Relaxed point defects in Cu7Ga (Fm-3m)

Each is one defect in a periodic cell, named by the atoms that it adds and removes. Nearby atoms may have rearranged, and its site needn't be the most stable one. Unless it was free, the lattice is the bulk crystal's, which may come from another functional.

One interstitial H atom (Cu7GaH), relaxed in r2SCAN with the lattice free:
9
Lattice="3.6507 0 -3.6507 -3.6507 -3.6507 0 0 3.6507 -3.6507" pbc="T T T"
Cu -1.752 -1.754 -3.755
Ga 0.074 0.071 -3.722
Cu -1.752 -3.612 -1.897
Cu -3.609 -1.754 -1.897
H -1.752 -1.754 -1.897
Cu 0.106 -1.754 -1.897
Cu -1.752 0.103 -1.897
Cu -3.577 -3.579 -0.072
Cu -1.752 -1.754 -0.039
